Relaxed surfaces of BiBHf7Si7O32 (Pm)

Miller indices refer to the conventional cell with roughly a = 13.2 Å, b = 6.6 Å, c = 6.0 Å, beta = 90.2°. A slab's termination, or an adsorbate's site, needn't be the most stable one. Unless it was free, the lattice is the bulk crystal's, which may come from another functional.

A (100) slab (1 B, 1 Bi, 7 Hf, 32 O and 7 Si atoms), relaxed in r2SCAN+rVV10 with the first 20 atoms held:
48
Lattice="5.9422 0 0 0 6.6427 0 0 0 27.4651" pbc="T T F"
Hf 1.64 0 12.079
O 1.196 2.099 12.087
Si 0.119 3.321 12.08
Hf 3.086 3.321 12.083
O 1.196 4.543 12.087
Si 4.582 0 12.162
O 3.524 1.227 12.155
O 3.524 5.416 12.155
O 5.016 3.321 13.327
O 5.664 0 13.364
O 2.034 0 14.175
O 2.696 3.321 14.177
Hf 0.137 0 15.378
Si 3.134 0 15.353
O 4.191 1.224 15.39
O 0.57 2.097 15.433
Si 1.647 3.321 15.416
Hf 4.609 3.321 15.393
O 0.57 4.545 15.433
O 4.191 5.419 15.39
O 2.843 3.321 7.631
O 0.436 2.187 8.614
O 0.436 4.456 8.614
Si 1.613 3.321 8.687
Bi 0.087 0 8.761
Hf 4.463 3.321 8.899
O 4.006 1.168 8.986
O 4.006 5.475 8.986
B 3.337 0 9.316
O 2.136 0 9.994
O 2.56 3.321 10.043
O 5.696 0 10.944
O 4.949 3.321 10.891
O 2.045 0 16.587
O 2.781 3.321 16.573
O 5.068 3.321 17.402
O 5.638 0 17.528
Hf 1.594 0 18.613
O 1.333 2.154 18.604
Hf 3.226 3.321 18.592
O 1.333 4.488 18.604
Si 0.181 3.321 18.682
O 3.479 1.175 18.837
O 3.479 5.467 18.837
Si 4.656 0 18.882
O 4.946 3.321 19.778
O 5.826 0.758 19.972
O 5.826 5.885 19.972
